Relaxed surfaces of YCrGeO5 (Pbam)

Miller indices refer to the conventional cell with roughly a = 7.4 Å, b = 8.5 Å, c = 5.8 Å. A slab's termination, or an adsorbate's site, needn't be the most stable one. Unless it was free, the lattice is the bulk crystal's, which may come from another functional.

A (121) slab (16 Cr, 16 Ge, 80 O and 16 Y atoms), relaxed in r2SCAN+U:
128
Lattice="9.3059 0 0 -2.3529 12.3297 0 0 0 27.9601" pbc="T T F"
O 2.114 2.048 7.718
O 2.418 9.687 8.443
O -0.962 6.12 8.471
O 2.734 6.799 8.523
O 6.497 9.888 8.531
Cr 1.917 0.554 8.565
O 6.758 0.755 8.552
Cr 0.863 6.702 8.64
O 4.44 3.113 8.672
O 5.404 6.267 8.88
Y 4.405 10.517 8.871
O 0.096 0.35 9.026
O -0.213 3.112 9.12
O -0.222 10.947 9.138
Ge 8.166 1.606 9.235
Ge 5.214 4.546 9.258
Y 7.143 7.869 9.311
Y 2.165 3.468 9.367
O 0.257 8.228 9.52
Ge 1.133 9.911 9.593
Ge 3.854 6.94 9.849
Y 5.097 1.248 10.03
O 6.702 4.027 9.961
Cr -0.855 4.882 9.992
O 4.795 8.485 9.979
Cr -2.045 10.95 9.964
O 0.99 5.483 10.058
O 2.647 1.332 10.184
O 3.866 5.009 10.348
O 2.332 11.367 10.336
O 5.432 11.113 10.749
O 7.436 1.634 10.873
O 7.829 6.46 11.115
O 7.369 9.336 11.08
O 3.034 7.035 11.487
O 1.03 9.61 11.458
O 4.936 2.704 11.66
Cr 5.49 9.39 11.665
O -1.409 12.024 11.65
O 1.958 3.141 11.78
Cr 6.814 3.275 11.795
O -0.712 4.029 11.818
Y 0.81 7.153 11.792
Ge 1.853 1.251 11.883
Ge 2.4 10.826 12.104
O 5.71 0.03 12.398
O 5.572 7.593 12.423
O 3.671 9.627 12.364
Y 7.972 0.214 12.536
Y 3.76 4.594 12.553
O 6.15 4.868 12.74
Ge 6.927 6.518 12.724
O 3.212 0.887 12.915
Ge 0.541 3.673 12.969
Y -0.843 10.094 12.969
O 0.46 1.771 13.087
O 1.462 5.247 13.107
Cr 3.759 7.829 13.159
Cr 5.019 1.623 13.291
O -0.988 7.651 13.3
O 6.122 10.294 13.343
O 6.874 2.239 13.445
O 1.448 10.757 13.667
O 1.913 7.84 13.795
O 3.916 6.138 14.165
O 4.381 3.221 14.293
O -1.045 11.739 14.516
O -0.293 3.685 14.617
Cr 3.163 0.025 14.669
O 6.817 6.328 14.661
Cr 2.07 6.15 14.801
O 4.367 8.731 14.853
O 5.368 12.207 14.874
O 4.97 0.762 15.045
Y 6.672 3.884 14.992
Ge 5.288 10.306 14.991
Ge -1.098 7.46 15.237
O -0.321 9.11 15.221
Y 0.21 1.435 15.425
Y 2.069 9.384 15.408
O 0.257 6.386 15.538
O 2.471 1.618 15.561
O 2.158 4.352 15.596
Ge 3.429 3.152 15.856
Ge 6.329 0.398 16.077
O 6.542 9.949 16.142
Y 5.018 6.825 16.169
Cr -0.985 10.704 16.166
O 3.871 10.837 16.18
O 7.238 1.954 16.31
Cr 0.339 4.588 16.296
O 0.893 11.274 16.301
O 4.799 4.369 16.503
O 2.794 6.943 16.473
O 7.306 7.518 16.845
O 7.766 4.642 16.881
O 0.746 0.014 17.087
O 0.397 2.865 17.211
O 3.497 2.611 17.624
O 1.962 8.969 17.613
O 5.535 0.317 17.777
Y 3.085 0.4 17.931
O 4.838 8.495 17.902
Cr 7.874 3.029 17.997
O 1.034 5.493 17.982
Cr 6.684 9.097 17.969
O -0.873 9.952 17.999
Ge 1.975 7.038 18.112
Ge 4.695 4.067 18.368
O 5.572 5.75 18.44
Y 3.664 10.51 18.593
Ge 0.016 0.043 18.725
Y 7.991 6.109 18.65
Ge 0.615 9.432 18.703
O 6.051 3.031 18.822
O 6.042 10.866 18.84
O 8.086 1.298 18.934
Y 1.423 3.461 19.09
O 0.425 7.712 19.08
Cr 4.966 7.277 19.32
O 1.389 10.865 19.288
O 1.424 0.893 19.409
Cr 6.265 1.094 19.395
O -0.668 4.09 19.429
O 3.095 7.18 19.437
O 3.411 4.291 19.517
O 6.791 7.858 19.49
O 3.715 11.93 20.243

A (010) slab (8 Cr, 8 Ge, 40 O and 8 Y atoms), relaxed in r2SCAN+U with the first 30 atoms held:
64
Lattice="5.6879 0 0 0 7.3653 0 0 0 31.8945" pbc="T T F"
O 1.433 4.46 12.224
O 4.255 4.46 12.224
O 1.433 0.778 12.779
O 4.255 0.778 12.779
Y 0 2.617 13.141
Ge 2.844 4.519 13.394
O 2.844 6.17 13.961
O 0 6.118 14.139
Cr 1.435 0 14.608
Cr 4.253 0 14.608
O 1.633 3.683 14.608
O 4.055 3.683 14.608
O 0 1.247 15.076
O 2.844 1.195 15.254
Ge 2.844 2.846 15.821
Y 0 4.749 16.074
O 1.433 6.588 16.436
O 4.255 6.588 16.436
O 1.433 2.905 16.991
O 4.255 2.905 16.991
Y 0 1.066 17.353
Ge 2.844 6.529 17.606
O 2.844 4.878 18.172
O 0 4.93 18.351
O 1.633 0 18.819
O 4.055 0 18.819
Cr 1.435 3.683 18.819
Cr 4.253 3.683 18.819
O 0 2.436 19.287
O 2.844 2.488 19.466
Y 5.589 4.934 7.937
O 1.368 6.64 7.998
O 4.204 6.666 8
O 4.516 3.001 8.495
O 1.273 3.016 8.643
Y 5.61 1.09 8.97
Ge 2.783 6.541 9.12
O 2.84 4.888 9.76
O 0.031 4.956 10.041
Cr 1.442 3.639 10.303
O 1.614 0.014 10.398
Cr 4.266 3.668 10.357
O 4.042 7.364 10.407
O 0.017 2.437 10.88
O 2.835 2.475 10.957
Ge 2.839 0.824 11.593
Y 0 6.315 11.898
Ge 2.828 0.829 19.994
Y 0.018 6.247 20.264
O 1.465 4.517 20.649
O 4.255 4.51 20.627
O 1.474 0.672 21.206
O 4.24 0.763 21.198
Y 0.058 2.734 21.648
Ge 2.889 4.427 21.876
O 2.874 6.057 22.587
O 5.597 6.196 22.583
Cr 4.322 0.087 22.878
O 1.729 3.406 22.916
O 4.102 3.459 22.921
Cr 1.435 7.333 22.981
O 0.005 1.187 23.39
O 2.963 0.89 23.814
Ge 2.94 2.823 24.267

A (111) slab (12 Cr, 12 Ge, 60 O and 12 Y atoms), relaxed in r2SCAN+U:
96
Lattice="9.3059 0 0 3.4765 9.5512 0 0 0 26.9782" pbc="T T F"
O 1.848 0.313 7.602
Y 5.078 3.086 7.971
O 2.944 3.226 8.031
O 7.151 3.95 8.126
O 8.569 6.541 8.354
Cr 9.684 1.083 8.559
O 4.904 5.247 8.627
Cr 6.87 5.769 8.574
O 4.552 0.857 8.669
O 11.321 5.692 8.663
Ge 6.566 9.358 8.695
O 6.187 7.646 8.944
O 7.869 1.343 9.002
Y 3.728 7.158 8.967
Ge 1.99 3.987 9.298
O 10.936 8.008 9.251
Ge 9.85 6.563 9.513
O 0.939 2.459 9.701
O 3.902 9.314 9.883
O 5.532 2.846 10.127
Y 7.961 3.277 10.124
O 9.788 4.814 10.321
O 6.835 5.353 10.436
Cr 11.302 9.527 10.396
O 3.121 0.127 10.495
Ge 4.667 1.295 10.588
O 3.168 4.065 10.622
Cr 4.98 4.748 10.568
O 5.988 0.266 11.038
O 4.371 6.593 10.993
O 9.026 7.072 11.172
Y 6.734 7.401 11.442
Y 1.408 1.085 11.702
O 8.418 1.388 11.739
O 11.452 8.161 11.847
O 3.866 1.876 12.105
Cr 9.616 8.474 12.449
Cr 3.243 3.716 12.503
O 5.05 4.498 12.5
Ge 3.41 7.149 12.481
O 1.372 3.138 12.575
O 7.747 3.644 12.638
O 4.828 8.404 12.637
Y 9.586 5.238 12.684
O 2.629 5.565 12.94
O 7.759 8.724 13.042
Ge 7.636 1.887 13.324
O 7.288 6.027 13.253
O 6.724 0.344 13.724
Ge 6.375 4.484 13.653
O 9.73 7.199 13.934
O 2.077 0.806 14.037
Y 4.426 1.133 14.294
O 6.265 2.728 14.338
O 3.355 7.518 14.34
O 3.334 3.234 14.402
O 8.962 1.873 14.477
Cr 1.463 2.656 14.474
Cr 7.873 7.448 14.528
Ge 4.772 8.773 14.497
O 10.146 4.496 14.873
O 6.036 7.762 15.129
O 5.593 4.983 15.237
Y 3.298 5.286 15.277
Y 10.755 8.521 15.536
O 8.462 8.851 15.804
O 8.024 6.105 15.938
O 3.812 9.329 15.985
Cr 9.031 1.623 16.409
O 1.538 2.306 16.355
Ge 9.345 5.076 16.39
O 7.177 1.018 16.541
O 10.891 6.244 16.483
Cr 6.187 6.396 16.581
O 4.224 1.557 16.656
Y 6.051 3.094 16.854
O 8.479 3.525 16.85
O 4.281 6.609 17.094
O 3.767 3.912 17.275
Ge 7.638 9.359 17.465
Ge 2.716 2.384 17.679
O 6.553 7.914 17.726
O 6.142 5.028 17.975
O 11.302 8.277 18.033
Y 4.454 8.764 18.011
O 2.691 0.68 18.315
O 9.108 1.124 18.35
O 9.459 5.514 18.308
Ge 10.922 6.565 18.283
Cr 7.142 0.602 18.403
Cr 4.328 5.289 18.417
O 8.92 9.381 18.623
O 6.861 2.421 18.851
O 1.761 3.147 18.945
Y 8.934 3.285 19.006
O 2.857 6.058 19.375

A (101) slab (12 Cr, 12 Ge, 60 O and 12 Y atoms), relaxed in r2SCAN+U:
96
Lattice="8.4237 0 0 0 9.3059 0 0 0 27.7824" pbc="T T F"
O 1.808 4.859 7.821
O 3.609 7.204 7.823
Ge 7.327 7.713 7.805
O 2.552 0.395 7.875
O 0.415 2.559 7.915
Y 2.649 2.665 8.022
Cr 4.018 8.894 8.283
O 8.395 9.034 8.262
Cr 0.011 4.319 8.368
O 4.124 4.417 8.534
O 4.74 1.461 8.57
O 7.774 6.195 8.584
O 5.912 8.395 8.7
Ge 2.98 5.863 8.797
Y 7.024 1.475 8.851
O 6.657 3.691 8.894
Ge 5.398 4.548 9.87
O 1.818 6.691 9.99
Y 1.423 9.009 9.984
O 2.386 2.044 10.118
O 0.663 4.265 10.15
O 3.74 8.864 10.124
O 4.221 6 10.349
Cr 4.248 1.428 10.514
Cr 8.419 6.077 10.479
O 0.013 1.56 10.739
O 4.863 3.233 10.927
O 7.932 7.926 10.871
O 6.056 0.814 11.004
O 6.591 5.48 10.967
Y 5.671 7.747 10.998
Ge 1.204 2.957 11.192
Ge 7.197 1.634 12.19
Y 2.757 6.11 12.242
O 2.38 3.769 12.31
O 1.831 8.442 12.279
O 3.604 1.336 12.36
O 0.471 5.972 12.371
O 8.413 3.046 12.635
Cr 4.216 3.153 12.765
Cr 0.002 7.827 12.765
O 4.219 7.953 12.929
O 4.678 5.023 13.119
O 7.768 0.32 13.178
Y 6.95 4.882 13.206
O 6.034 2.538 13.257
O 6.599 7.205 13.271
Ge 2.996 0.042 13.368
Ge 5.427 8.034 14.415
O 1.824 0.872 14.511
O 2.39 5.539 14.525
Y 1.473 3.195 14.576
O 0.656 7.756 14.604
O 3.746 3.054 14.664
O 4.204 0.124 14.854
Cr 8.422 0.249 15.018
Cr 4.208 4.923 15.018
O 0.011 5.03 15.147
O 7.953 2.105 15.412
O 4.82 6.741 15.423
Y 5.667 1.966 15.54
O 6.044 4.308 15.472
O 6.592 8.941 15.504
Ge 1.227 6.443 15.593
Ge 7.219 5.119 16.591
Y 2.753 0.329 16.784
O 1.833 2.596 16.816
O 2.367 7.262 16.778
O 0.492 0.15 16.912
O 3.56 4.843 16.855
O 8.41 6.517 17.043
Cr 0.005 1.999 17.303
Cr 4.175 6.649 17.268
O 4.203 2.076 17.433
O 7.761 3.812 17.633
O 6.037 6.032 17.665
O 4.683 8.518 17.658
O 6.605 1.386 17.793
Y 7 8.374 17.799
Ge 3.026 3.528 17.913
O 1.767 4.385 18.888
Y 1.4 6.602 18.931
Ge 5.444 2.213 18.985
O 2.511 8.988 19.083
O 0.65 1.882 19.198
O 4.299 3.659 19.248
O 3.684 6.616 19.212
Cr 8.412 3.757 19.414
O 0.029 8.349 19.521
Cr 4.406 8.489 19.499
Y 5.775 5.411 19.761
O 8.009 5.518 19.867
O 5.872 7.681 19.908
Ge 1.096 0.363 19.978
O 4.814 0.872 19.959
O 6.615 3.218 19.962

A (130) slab (16 Cr, 16 Ge, 80 O and 16 Y atoms), relaxed in r2SCAN+U with the first 52 atoms held:
128
Lattice="5.6879 0 0 0 23.6471 0 0 0 25.7948" pbc="T T F"
O 1.433 2.016 10.947
O 4.255 2.016 10.947
Ge 2.844 15.991 11.109
Y 0 23.614 11.148
Y 0 3.863 11.264
O 2.844 10.17 11.407
Ge 2.844 11.914 11.466
O 0 7.491 11.579
Cr 1.435 8.823 11.586
Cr 4.253 8.823 11.586
O 0 10.155 11.592
Cr 1.435 20.646 11.586
Cr 4.253 20.646 11.586
Ge 2.844 5.731 11.705
O 2.844 7.476 11.764
Y 0 13.782 11.907
Y 0 17.679 12.023
Ge 2.844 1.654 12.062
O 1.433 15.63 12.224
O 4.255 15.63 12.224
O 0 21.645 12.467
O 2.844 21.533 12.616
O 1.433 5.259 12.778
O 4.255 5.259 12.778
O 1.633 0.44 12.897
O 4.055 0.44 12.897
O 1.633 12.264 12.897
O 4.055 12.264 12.897
O 1.433 19.268 13.017
O 4.255 19.268 13.017
O 2.844 2.995 13.179
O 0 2.883 13.328
O 1.433 8.898 13.571
O 4.255 8.898 13.571
Ge 2.844 22.873 13.733
Y 0 6.849 13.771
Y 0 10.746 13.888
O 2.844 17.052 14.03
Ge 2.844 18.796 14.089
Cr 1.435 3.881 14.209
Cr 4.253 3.881 14.209
O 0 14.373 14.203
Cr 1.435 15.705 14.209
Cr 4.253 15.705 14.209
O 0 17.037 14.216
Ge 2.844 12.614 14.329
O 2.844 14.358 14.388
Y 0 20.664 14.531
Y 0 0.914 14.647
Ge 2.844 8.537 14.685
O 1.433 22.512 14.848
O 4.255 22.512 14.848
O 2.072 9.929 7.755
O 2.836 13.137 7.818
O 4.528 5.767 7.88
O 3.517 21.517 7.862
O 2.16 6.788 8.248
O 0.003 12.602 8.152
O 4.096 18.609 8.264
O 1.24 18.76 8.301
O 2.854 3.419 8.543
Ge 2.649 8.536 8.58
Y 5.331 20.504 8.66
Ge 3.137 5.209 8.769
Y 5.567 17.003 8.802
O 2.842 0.621 8.86
Cr 4.224 13.626 8.891
Cr 1.453 13.669 8.877
O 0.002 0.766 9.024
Cr 4.281 2.048 9.01
Cr 1.415 2.06 9.02
O 0.001 3.299 9.077
Ge 2.914 22.516 9.129
Y 0.368 10.737 9.173
Y 0.083 6.746 9.331
O 4.239 8.642 9.396
Ge 2.681 18.5 9.369
O 5.673 14.917 9.504
O 1.268 8.665 9.721
O 2.834 14.881 9.739
O 1.392 22.037 9.971
O 1.681 5.246 10.279
O 1.585 17.275 10.317
O 4.269 22.142 10.268
O 4.109 5.338 10.363
O 1.449 12.453 10.395
O 4.004 17.308 10.406
O 4.235 12.564 10.484
O 2.839 19.824 10.505
O 5.663 19.663 10.677
O 0.026 4.863 15.119
O 2.849 4.702 15.291
O 1.466 11.924 15.283
O 1.686 7.218 15.392
O 4.243 12.085 15.389
O 4.138 19.184 15.427
O 1.423 2.382 15.524
O 4.106 7.251 15.475
O 1.697 19.286 15.502
O 4.299 2.485 15.827
O 2.868 9.643 16.066
O 4.291 16.117 16.109
O 0.025 9.614 16.333
O 1.303 15.593 16.322
Ge 3.007 6.028 16.426
Y 0.188 17.757 16.45
Y 5.265 13.855 16.623
Ge 2.774 2.005 16.666
O 0.02 21.226 16.721
O 0.043 0.105 16.773
Cr 1.444 22.451 16.776
Cr 4.308 22.481 16.784
O 2.869 0.253 16.938
Cr 1.474 10.923 16.904
Cr 4.251 10.883 16.91
Y 0.121 7.523 16.995
Ge 3.236 19.305 17.029
Y 0.358 4.023 17.136
Ge 2.857 15.973 17.166
O 2.9 21.084 17.263
O 4.447 5.765 17.494
O 1.592 5.914 17.532
O 2.269 17.69 17.481
O 0.01 11.989 17.605
O 2.168 3 17.935
O 4.632 18.73 17.902
O 2.867 11.438 17.958
O 3.544 14.632 17.987

A (110) slab (16 Cr, 16 Ge, 80 O and 16 Y atoms), relaxed in r2SCAN+U:
128
Lattice="11.3757 0 0 5.6879 11.1896 0 0 0 26.3895" pbc="T T F"
O 13.627 7.213 6.525
O 7.601 3.825 7.584
O 3.221 4.143 7.602
Y 12.831 5.653 7.598
Ge 14.218 8.279 7.787
O 15.781 8.943 7.782
Y 5.703 4.526 8.203
O 12.998 9.408 8.23
O 8.005 8.602 8.353
O 10.049 10.82 8.543
Ge 8.425 10.214 8.555
O 6.91 11.059 8.554
O 11.462 6.772 9.032
O 14.198 6.809 9.04
Ge 8.471 3.917 9.102
O 8.48 5.988 9.098
O 5.693 6.558 9.125
Ge 2.901 3.587 9.232
Y 5.87 8.956 9.291
Y 11.344 9.08 9.445
O 2.835 1.911 9.622
O 8.539 2.07 9.604
O 12.851 4.48 9.745
O 5.665 2.003 9.772
O 11.364 1.986 9.827
O 10.028 4.292 9.867
O 4.265 4.365 10.044
O 6.988 4.297 10.101
Cr 1.323 0.773 10.293
Cr 4.316 0.757 10.27
Cr 7.15 0.906 10.316
Cr 9.951 6.207 10.285
Cr 9.929 0.893 10.35
Cr 4.25 6.357 10.435
Cr 12.819 6.411 10.44
Cr 7.135 6.215 10.454
O 8.511 10.542 10.632
O 14.217 10.722 10.706
O 5.612 10.792 10.933
O 11.437 10.834 10.938
O 9.921 8.14 11.007
O 4.275 8.245 10.968
O 7.125 8.119 11.133
O 12.797 8.254 11.08
Y 11.382 3.53 11.396
Y 5.657 3.42 11.573
O 11.416 5.901 11.641
O 8.594 5.972 11.703
Ge 8.538 9.085 11.712
Ge 14.251 9.232 11.663
O 5.621 5.906 11.752
O 14.214 6.121 11.758
O 1.438 1.612 12.114
O 4.187 1.587 12.104
O 7.169 1.645 12.09
O 9.919 1.654 12.109
Ge 2.803 2.457 12.957
Ge 8.55 2.503 12.966
Y 11.382 7.714 13.014
Y 5.668 7.755 13.001
O 4.019 3.928 13.139
O 12.996 3.945 13.102
O 9.731 9.481 13.135
O 15.418 9.498 13.135
O 7.357 3.947 13.153
O 9.756 3.93 13.189
O 7.333 9.583 13.156
O 13.023 9.566 13.157
Y 5.709 0.119 13.292
Y 11.371 0.16 13.28
Ge 2.827 5.371 13.327
Ge 8.573 5.418 13.335
O 4.208 6.23 14.201
O 12.833 6.22 14.183
O 7.189 6.288 14.188
O 9.938 6.262 14.178
O 8.538 1.753 14.534
O 5.756 1.968 14.54
O 2.782 1.902 14.589
Ge 14.189 9.832 14.63
Ge 8.526 9.979 14.58
O 11.337 1.974 14.651
Y 5.72 4.454 14.72
Y 11.37 4.343 14.896
O 15.643 10.81 15.212
O 9.94 10.945 15.158
O 12.789 10.819 15.323
O 7.143 10.924 15.284
O 5.628 8.231 15.353
O 11.452 8.271 15.359
O 14.223 8.342 15.586
O 8.554 8.522 15.66
Cr 4.241 1.659 15.838
Cr 7.127 1.516 15.857
Cr 9.933 1.464 15.852
Cr 12.824 6.981 15.942
Cr 1.425 1.667 16.008
Cr 4.226 6.969 15.975
Cr 7.06 7.118 16.022
Cr 10.054 7.101 15.999
O 7.11 3.508 16.249
O 4.389 3.577 16.192
O 12.725 3.583 16.425
O 9.901 3.394 16.548
O 5.712 5.873 16.52
O 11.388 5.887 16.465
O 14.214 5.803 16.687
O 8.541 5.962 16.669
Y 5.722 9.983 16.847
Y 11.194 10.107 17
Ge 8.474 4.287 17.061
O 5.683 1.314 17.167
O 2.897 1.885 17.194
Ge 2.906 3.956 17.191
O 8.554 1.065 17.252
O 11.29 1.102 17.26
O 10.155 8.004 17.738
O 7.016 8.244 17.749
Ge 8.639 8.849 17.738
O 9.06 10.462 17.938
Y 5.674 3.344 18.092
O 15.442 9.655 18.06
O 12.659 10.119 18.509
Ge 14.222 10.783 18.504
Y 9.921 2.221 18.695
O 8.155 3.73 18.691
O 3.777 4.048 18.709
O 9.125 0.66 19.766
